Relaxed structures from a DFT study of the Ge vacancy at the 30° Shockley partial in Ge (Fd-3m)

They can include metastable forms and reference structures, such as a clean host or a free molecule. Learned potentials proposed many of the starting structures, and made any amorphous part.

The defect in the perfect supercell (Ge575, charge -2), relaxed in r2SCAN:
575
Lattice="20.8635 -19.6703 0 20.8635 19.6703 0 0 0 16.0607" pbc="T T T"
Ge 20.863 -17.213 0
Ge 23.18 -16.391 0
Ge 16.227 -13.935 0.001
Ge 23.184 -13.932 0.001
Ge 18.545 -13.112 0.001
Ge 25.502 -13.111 0
Ge 11.588 -10.657 0
Ge 18.548 -10.653 0.001
Ge 25.506 -10.652 0.002
Ge 13.907 -9.836 0
Ge 20.867 -9.832 0.001
Ge 13.91 -7.376 0
Ge 20.874 -7.373 0
Ge 9.267 -6.558 -0.001
Ge 16.229 -6.555 0
Ge 23.195 -6.556 -0.001
Ge 9.271 -4.098 -0.001
Ge 16.23 -4.095 -0.001
Ge 23.194 -4.097 0
Ge 4.63 -3.28 -0.001
Ge 11.589 -3.277 -0.001
Ge 18.549 -3.274 -0.001
Ge 4.633 -0.821 -0.001
Ge 11.59 -0.817 -0.001
Ge 25.509 -0.824 0
Ge 39.406 -0.826 -0.002
Ge 6.951 0.001 0
Ge 13.909 0.005 -0.001
Ge 20.866 0.005 -0.001
Ge 6.955 2.46 -0.001
Ge 27.821 2.45 0
Ge 34.772 2.452 0.002
Ge 9.272 3.283 0
Ge 30.141 3.268 -0.001
Ge 37.09 3.276 0
Ge 30.135 5.729 -0.001
Ge 25.493 6.556 -0.002
Ge 32.453 6.553 0
Ge 27.81 9.832 -0.001
Ge 20.859 19.668 0
Ge 19.703 -16.392 2.008
Ge 19.705 -13.933 2.008
Ge 26.663 -13.931 2.008
Ge 15.067 -13.114 2.008
Ge 22.023 -13.111 2.008
Ge 15.068 -10.655 2.008
Ge 22.027 -10.652 2.009
Ge 28.987 -10.651 2.006
Ge 17.387 -9.833 2.008
Ge 24.345 -9.834 2.008
Ge 10.427 -7.378 2.007
Ge 17.392 -7.374 2.008
Ge 24.36 -7.374 2.005
Ge 31.31 -7.377 2.008
Ge 12.747 -6.557 2.008
Ge 19.712 -6.553 2.009
Ge 26.685 -6.562 2
Ge 33.627 -6.567 2.008
Ge 5.791 -4.099 2.006
Ge 12.75 -4.097 2.007
Ge 19.711 -4.093 2.008
Ge 26.678 -4.103 2.006
Ge 33.62 -4.112 2.008
Ge 8.11 -3.279 2.007
Ge 15.069 -3.275 2.007
Ge 22.032 -3.276 2.008
Ge 29.001 -3.294 2
Ge 35.938 -3.289 1.999
Ge 1.157 -0.821 2.007
Ge 8.112 -0.82 2.007
Ge 15.068 -0.816 2.006
Ge 22.027 -0.816 2.007
Ge 28.99 -0.834 2.006
Ge 35.932 -0.83 2.006
Ge 3.474 0 2.008
Ge 10.43 0.002 2.007
Ge 17.385 0.011 2.003
Ge 24.348 -0.001 2.008
Ge 31.31 -0.021 1.999
Ge 38.248 -0.005 2.006
Ge 31.3 2.442 2.005
Ge 3.478 2.459 2.007
Ge 10.432 2.461 2.007
Ge 17.379 2.474 1.998
Ge 24.34 2.459 2.007
Ge 38.249 2.454 2.008
Ge 5.795 3.281 2.007
Ge 12.749 3.285 2.006
Ge 19.698 3.291 2.002
Ge 26.661 3.273 2.008
Ge 33.614 3.274 2.008
Ge 12.748 5.744 2.003
Ge 26.654 5.734 2.007
Ge 33.612 5.734 2.009
Ge 19.688 5.752 1.997
Ge 28.974 6.55 2.009
Ge 8.117 6.561 2.006
Ge 15.066 6.565 2.004
Ge 22.01 6.564 2.002
Ge 15.058 9.02 1.996
Ge 22.002 9.024 1.997
Ge 28.971 9.011 2.007
Ge 10.444 9.833 1.999
Ge 17.375 9.842 2.003
Ge 24.325 9.836 2.002
Ge 31.29 9.833 2.008
Ge 17.379 12.302 1.997
Ge 24.323 12.295 1.997
Ge 19.696 13.112 2.005
Ge 26.646 13.112 2.003
Ge 19.697 15.571 2.003
Ge 22.015 16.39 2.007
Ge 20.863 -17.213 4.015
Ge 23.18 -16.391 4.015
Ge 16.227 -13.935 4.016
Ge 23.184 -13.932 4.015
Ge 18.545 -13.113 4.016
Ge 25.502 -13.111 4.015
Ge 11.587 -10.656 4.016
Ge 18.547 -10.653 4.016
Ge 25.507 -10.652 4.016
Ge 13.907 -9.835 4.016
Ge 20.865 -9.832 4.016
Ge 27.827 -9.837 4.016
Ge 13.909 -7.376 4.015
Ge 20.877 -7.372 4.016
Ge 27.832 -7.378 4.018
Ge 9.264 -6.558 4.015
Ge 16.229 -6.554 4.015
Ge 23.2 -6.556 4.018
Ge 30.15 -6.567 4.019
Ge 9.27 -4.099 4.015
Ge 16.23 -4.095 4.015
Ge 23.195 -4.097 4.016
Ge 30.152 -4.108 4.018
Ge 37.087 -4.102 4.015
Ge 4.631 -3.279 4.015
Ge 11.589 -3.278 4.015
Ge 18.548 -3.271 4.015
Ge 25.518 -3.284 4.018
Ge 32.469 -3.288 4.019
Ge 4.635 -0.82 4.015
Ge 11.59 -0.819 4.015
Ge 18.544 -0.809 4.014
Ge 25.51 -0.825 4.016
Ge 32.461 -0.832 4.018
Ge 39.406 -0.824 4.015
Ge 6.953 0.001 4.015
Ge 13.908 0.004 4.015
Ge 20.864 0.008 4.014
Ge 27.831 -0.012 4.017
Ge 34.778 -0.008 4.016
Ge 27.822 2.449 4.016
Ge 6.955 2.461 4.015
Ge 13.907 2.463 4.014
Ge 20.857 2.469 4.013
Ge 34.773 2.452 4.016
Ge 9.273 3.282 4.015
Ge 16.226 3.283 4.013
Ge 23.178 3.283 4.014
Ge 30.142 3.262 4.017
Ge 37.09 3.276 4.016
Ge 9.276 5.741 4.015
Ge 16.221 5.74 4.012
Ge 23.169 5.743 4.013
Ge 30.136 5.726 4.016
Ge 11.594 6.562 4.015
Ge 18.538 6.565 4.013
Ge 25.491 6.557 4.014
Ge 32.452 6.555 4.016
Ge 11.593 9.021 4.015
Ge 18.533 9.023 4.012
Ge 25.485 9.016 4.013
Ge 13.914 9.835 4.011
Ge 20.852 9.838 4.013
Ge 27.807 9.832 4.015
Ge 13.91 12.293 4.019
Ge 20.859 12.297 4.012
Ge 27.805 12.292 4.013
Ge 16.229 13.109 4.011
Ge 23.176 13.113 4.013
Ge 23.177 15.572 4.014
Ge 18.542 16.387 4.015
Ge 20.86 19.668 4.015
Ge 19.703 -16.392 6.023
Ge 19.705 -13.933 6.023
Ge 26.663 -13.931 6.023
Ge 15.067 -13.114 6.023
Ge 22.023 -13.111 6.023
Ge 15.067 -10.655 6.023
Ge 22.026 -10.652 6.022
Ge 28.987 -10.651 6.025
Ge 17.386 -9.833 6.023
Ge 24.345 -9.834 6.024
Ge 10.427 -7.377 6.022
Ge 17.391 -7.374 6.023
Ge 24.362 -7.375 6.029
Ge 31.312 -7.379 6.03
Ge 12.747 -6.556 6.023
Ge 19.711 -6.553 6.024
Ge 26.689 -6.563 6.038
Ge 33.629 -6.568 6.031
Ge 5.791 -4.1 6.023
Ge 12.75 -4.097 6.023
Ge 19.711 -4.093 6.022
Ge 26.679 -4.104 6.029
Ge 33.622 -4.113 6.031
Ge 8.11 -3.279 6.022
Ge 15.069 -3.275 6.023
Ge 22.031 -3.276 6.024
Ge 29.003 -3.296 6.036
Ge 35.939 -3.289 6.032
Ge 1.157 -0.821 6.023
Ge 8.113 -0.82 6.023
Ge 15.068 -0.816 6.023
Ge 22.026 -0.816 6.022
Ge 28.991 -0.835 6.029
Ge 35.932 -0.83 6.025
Ge 3.474 0 6.023
Ge 10.43 0.002 6.022
Ge 17.385 0.01 6.025
Ge 24.347 -0.001 6.024
Ge 31.312 -0.026 6.037
Ge 38.248 -0.004 6.024
Ge 31.301 2.439 6.03
Ge 3.478 2.459 6.023
Ge 10.432 2.461 6.023
Ge 17.379 2.472 6.029
Ge 24.339 2.459 6.022
Ge 38.249 2.455 6.023
Ge 5.795 3.281 6.023
Ge 12.749 3.285 6.022
Ge 19.698 3.29 6.024
Ge 26.66 3.273 6.023
Ge 33.614 3.274 6.023
Ge 12.748 5.744 6.026
Ge 26.653 5.734 6.022
Ge 33.612 5.734 6.022
Ge 19.689 5.75 6.028
Ge 8.117 6.56 6.024
Ge 15.067 6.563 6.02
Ge 22.011 6.564 6.025
Ge 28.974 6.551 6.023
Ge 15.059 9.017 6.023
Ge 22.003 9.023 6.028
Ge 28.97 9.011 6.022
Ge 10.444 9.832 6.031
Ge 17.376 9.842 6.021
Ge 24.326 9.836 6.025
Ge 31.289 9.834 6.023
Ge 17.382 12.301 6.023
Ge 24.325 12.295 6.028
Ge 19.698 13.112 6.02
Ge 26.647 13.111 6.025
Ge 19.698 15.571 6.026
Ge 22.015 16.39 6.023
Ge 20.863 -17.213 8.031
Ge 23.18 -16.391 8.03
Ge 16.227 -13.935 8.03
Ge 23.184 -13.931 8.03
Ge 18.545 -13.112 8.031
Ge 25.502 -13.111 8.031
Ge 11.588 -10.657 8.03
Ge 18.548 -10.653 8.03
Ge 25.506 -10.652 8.03
Ge 13.907 -9.836 8.031
Ge 20.867 -9.833 8.031
Ge 27.825 -9.836 8.034
Ge 13.909 -7.376 8.03
Ge 20.873 -7.373 8.031
Ge 27.87 -7.379 8.048
Ge 9.266 -6.557 8.031
Ge 16.229 -6.555 8.031
Ge 23.195 -6.557 8.034
Ge 9.27 -4.098 8.03
Ge 16.23 -4.095 8.03
Ge 23.194 -4.097 8.032
Ge 30.173 -4.123 8.045
Ge 37.081 -4.115 8.047
Ge 4.63 -3.28 8.03
Ge 11.589 -3.276 8.03
Ge 18.549 -3.274 8.031
Ge 25.516 -3.284 8.036
Ge 32.474 -0.867 8.048
Ge 4.634 -0.821 8.031
Ge 11.59 -0.817 8.03
Ge 18.546 -0.813 8.032
Ge 25.509 -0.824 8.032
Ge 39.406 -0.826 8.032
Ge 6.952 0.001 8.03
Ge 13.909 0.006 8.03
Ge 20.866 0.005 8.031
Ge 27.83 -0.01 8.036
Ge 34.777 -0.006 8.034
Ge 27.821 2.45 8.032
Ge 6.955 2.46 8.031
Ge 13.906 2.465 8.031
Ge 20.859 2.465 8.031
Ge 34.772 2.453 8.03
Ge 9.272 3.283 8.03
Ge 16.218 3.303 8.037
Ge 23.18 3.281 8.031
Ge 30.141 3.267 8.034
Ge 37.09 3.276 8.031
Ge 9.277 5.742 8.032
Ge 23.172 5.741 8.032
Ge 30.135 5.729 8.031
Ge 16.205 5.769 8.049
Ge 11.592 6.571 8.033
Ge 18.526 6.579 8.036
Ge 25.493 6.556 8.031
Ge 32.452 6.553 8.031
Ge 11.603 9.03 8.047
Ge 25.489 9.015 8.032
Ge 13.927 9.848 8.034
Ge 20.835 9.845 8.036
Ge 27.81 9.832 8.031
Ge 20.824 12.303 8.05
Ge 27.81 12.292 8.031
Ge 16.221 13.091 8.034
Ge 23.154 13.113 8.037
Ge 23.174 15.572 8.032
Ge 18.533 16.385 8.033
Ge 20.859 19.668 8.031
Ge 30.212 -6.581 8.078
Ge 32.504 -3.341 8.079
Ge 18.508 9.041 8.052
Ge 13.89 12.307 8.064
Ge 19.704 -16.391 10.038
Ge 19.707 -13.932 10.038
Ge 26.663 -13.932 10.037
Ge 15.067 -13.116 10.038
Ge 22.025 -13.111 10.038
Ge 15.068 -10.656 10.038
Ge 22.029 -10.652 10.038
Ge 28.988 -10.652 10.036
Ge 17.387 -9.834 10.039
Ge 24.348 -9.834 10.04
Ge 10.429 -7.377 10.038
Ge 17.39 -7.375 10.038
Ge 24.363 -7.375 10.04
Ge 12.748 -6.556 10.038
Ge 19.71 -6.554 10.039
Ge 26.69 -6.565 10.046
Ge 5.79 -4.099 10.038
Ge 12.75 -4.097 10.038
Ge 19.711 -4.095 10.039
Ge 26.683 -4.105 10.041
Ge 8.109 -3.278 10.038
Ge 15.069 -3.275 10.038
Ge 22.031 -3.277 10.039
Ge 29.008 -3.299 10.05
Ge 1.155 -0.822 10.039
Ge 8.112 -0.819 10.038
Ge 15.068 -0.815 10.038
Ge 22.027 -0.818 10.038
Ge 28.993 -0.838 10.041
Ge 35.934 -0.831 10.036
Ge 3.472 -0.001 10.038
Ge 10.43 0.004 10.037
Ge 17.384 0.011 10.039
Ge 24.347 -0.002 10.039
Ge 31.314 -0.025 10.046
Ge 38.247 -0.003 10.039
Ge 31.302 2.439 10.04
Ge 3.477 2.458 10.038
Ge 10.431 2.463 10.039
Ge 17.379 2.473 10.04
Ge 24.34 2.458 10.038
Ge 38.251 2.455 10.037
Ge 5.793 3.28 10.038
Ge 12.747 3.289 10.037
Ge 19.698 3.291 10.038
Ge 26.661 3.274 10.039
Ge 33.616 3.272 10.04
Ge 12.746 5.748 10.043
Ge 26.655 5.734 10.038
Ge 33.613 5.732 10.038
Ge 19.688 5.752 10.041
Ge 8.115 6.561 10.039
Ge 22.009 6.565 10.038
Ge 28.975 6.551 10.039
Ge 22.001 9.024 10.041
Ge 28.972 9.012 10.038
Ge 24.324 9.836 10.038
Ge 31.291 9.833 10.038
Ge 17.322 9.879 10.049
Ge 24.323 12.295 10.04
Ge 26.646 13.112 10.039
Ge 19.693 15.57 10.044
Ge 22.011 16.389 10.037
Ge 31.463 -7.378 10.081
Ge 33.672 -4.253 10.082
Ge 35.935 -3.285 10.064
Ge 15.041 6.627 10.054
Ge 14.982 9.108 10.131
Ge 10.438 9.836 10.063
Ge 17.268 12.341 10.131
Ge 19.627 13.113 10.054
Ge 33.914 -6.769 10.311
Ge 20.86 -19.665 12.045
Ge 20.867 -17.208 12.046
Ge 23.183 -16.387 12.046
Ge 16.228 -13.936 12.046
Ge 23.187 -13.929 12.046
Ge 18.546 -13.113 12.046
Ge 25.504 -13.11 12.046
Ge 11.589 -10.657 12.046
Ge 18.548 -10.654 12.046
Ge 25.512 -10.651 12.046
Ge 13.907 -9.836 12.046
Ge 20.867 -9.833 12.046
Ge 27.831 -9.837 12.047
Ge 13.91 -7.376 12.045
Ge 20.874 -7.374 12.046
Ge 27.871 -7.379 12.048
Ge 9.267 -6.557 12.045
Ge 16.229 -6.555 12.046
Ge 23.196 -6.557 12.047
Ge 9.27 -4.098 12.045
Ge 16.23 -4.095 12.045
Ge 23.195 -4.098 12.046
Ge 30.182 -4.129 12.049
Ge 37.106 -4.146 12.047
Ge 4.627 -3.281 12.045
Ge 11.589 -3.276 12.045
Ge 18.549 -3.273 12.046
Ge 25.517 -3.285 12.047
Ge 32.475 -0.866 12.048
Ge 4.631 -0.823 12.045
Ge 11.59 -0.816 12.045
Ge 18.546 -0.813 12.045
Ge 25.51 -0.825 12.046
Ge 39.41 -0.82 12.046
Ge 6.948 -0.002 12.045
Ge 13.907 0.007 12.045
Ge 20.865 0.006 12.045
Ge 27.831 -0.011 12.047
Ge 34.78 -0.011 12.047
Ge 27.822 2.449 12.046
Ge 34.775 2.448 12.046
Ge 6.952 2.455 12.045
Ge 13.905 2.468 12.045
Ge 20.859 2.466 12.044
Ge 9.266 3.279 12.046
Ge 16.217 3.304 12.044
Ge 23.179 3.282 12.045
Ge 30.142 3.266 12.047
Ge 37.091 3.275 12.046
Ge 9.272 5.736 12.045
Ge 23.172 5.741 12.044
Ge 30.136 5.728 12.046
Ge 16.203 5.769 12.043
Ge 11.582 6.565 12.045
Ge 18.524 6.584 12.043
Ge 25.493 6.556 12.045
Ge 32.453 6.553 12.046
Ge 11.639 9.017 12.046
Ge 18.502 9.045 12.041
Ge 25.489 9.016 12.044
Ge 20.829 9.844 12.043
Ge 27.809 9.833 12.045
Ge 13.775 10.265 12.027
Ge 20.824 12.304 12.043
Ge 27.81 12.293 12.045
Ge 15.772 13.093 12.029
Ge 23.152 13.113 12.044
Ge 23.171 15.571 12.045
Ge 18.535 16.396 12.046
Ge 30.212 -6.591 12.054
Ge 32.513 -3.336 12.054
Ge 33.9 -6.756 13.778
Ge 14.976 9.122 13.946
Ge 17.253 12.343 13.947
Ge 31.459 -7.369 14.032
Ge 26.69 -6.565 14.05
Ge 33.662 -4.251 14.033
Ge 29.008 -3.298 14.047
Ge 35.929 -3.287 14.03
Ge 31.314 -0.024 14.05
Ge 17.378 2.473 14.048
Ge 12.745 5.748 14.047
Ge 19.687 5.752 14.046
Ge 15.037 6.636 14.027
Ge 22.001 9.024 14.046
Ge 10.439 9.843 14.029
Ge 17.319 9.881 14.031
Ge 24.323 12.295 14.048
Ge 19.617 13.115 14.027
Ge 19.692 15.571 14.047
Ge 19.703 -16.391 14.053
Ge 19.706 -13.933 14.054
Ge 26.663 -13.931 14.054
Ge 15.067 -13.116 14.054
Ge 22.024 -13.111 14.053
Ge 15.068 -10.656 14.054
Ge 22.029 -10.652 14.054
Ge 28.991 -10.65 14.057
Ge 17.387 -9.834 14.054
Ge 24.348 -9.834 14.053
Ge 10.429 -7.377 14.052
Ge 17.391 -7.375 14.053
Ge 24.363 -7.375 14.053
Ge 12.748 -6.556 14.053
Ge 19.711 -6.554 14.053
Ge 5.79 -4.099 14.052
Ge 12.75 -4.097 14.053
Ge 19.711 -4.095 14.053
Ge 26.683 -4.105 14.053
Ge 8.109 -3.279 14.053
Ge 15.069 -3.275 14.053
Ge 22.031 -3.277 14.053
Ge 1.154 -0.821 14.052
Ge 8.111 -0.82 14.053
Ge 15.068 -0.815 14.052
Ge 22.027 -0.818 14.052
Ge 28.993 -0.838 14.053
Ge 35.933 -0.833 14.057
Ge 3.472 -0.001 14.053
Ge 10.43 0.004 14.053
Ge 17.385 0.011 14.051
Ge 24.347 -0.002 14.052
Ge 38.247 -0.003 14.052
Ge 31.302 2.439 14.053
Ge 3.477 2.459 14.053
Ge 10.431 2.463 14.052
Ge 24.341 2.458 14.052
Ge 38.251 2.455 14.054
Ge 5.794 3.28 14.053
Ge 12.747 3.289 14.053
Ge 19.698 3.292 14.05
Ge 26.661 3.274 14.052
Ge 33.616 3.272 14.053
Ge 26.655 5.734 14.052
Ge 33.613 5.732 14.054
Ge 8.115 6.562 14.052
Ge 22.009 6.565 14.05
Ge 28.975 6.551 14.053
Ge 28.972 9.012 14.052
Ge 24.324 9.836 14.051
Ge 31.291 9.833 14.053
Ge 26.646 13.112 14.052
Ge 22.011 16.39 14.053
Ge 30.202 -6.58 16.025
Ge 37.08 -4.114 16.044
Ge 32.499 -3.331 16.025
Ge 16.217 3.306 16.049
Ge 16.202 5.775 16.033
Ge 18.524 6.581 16.048
Ge 11.601 9.031 16.044
Ge 18.505 9.043 16.032
Ge 20.832 9.846 16.049
Ge 13.922 9.858 16.047
Ge 13.875 12.318 16.027
Ge 20.818 12.304 16.033
Ge 16.21 13.092 16.049
Ge 23.15 13.113 16.049
Ge 27.825 -9.835 16.059
Ge 27.864 -7.377 16.052
Ge 30.171 -4.121 16.055
Ge 25.516 -3.284 16.058
Ge 32.472 -0.861 16.052
Ge 18.546 -0.813 16.058
Ge 27.83 -0.01 16.058
Ge 34.776 -0.006 16.058
Ge 13.906 2.465 16.058
Ge 20.859 2.465 16.057
Ge 23.18 3.281 16.059
Ge 9.277 5.742 16.059
Ge 23.172 5.741 16.056
Ge 11.592 6.571 16.057
Ge 25.489 9.015 16.057
Ge 27.811 12.292 16.058
Ge 23.174 15.572 16.058
Ge 18.532 16.385 16.057
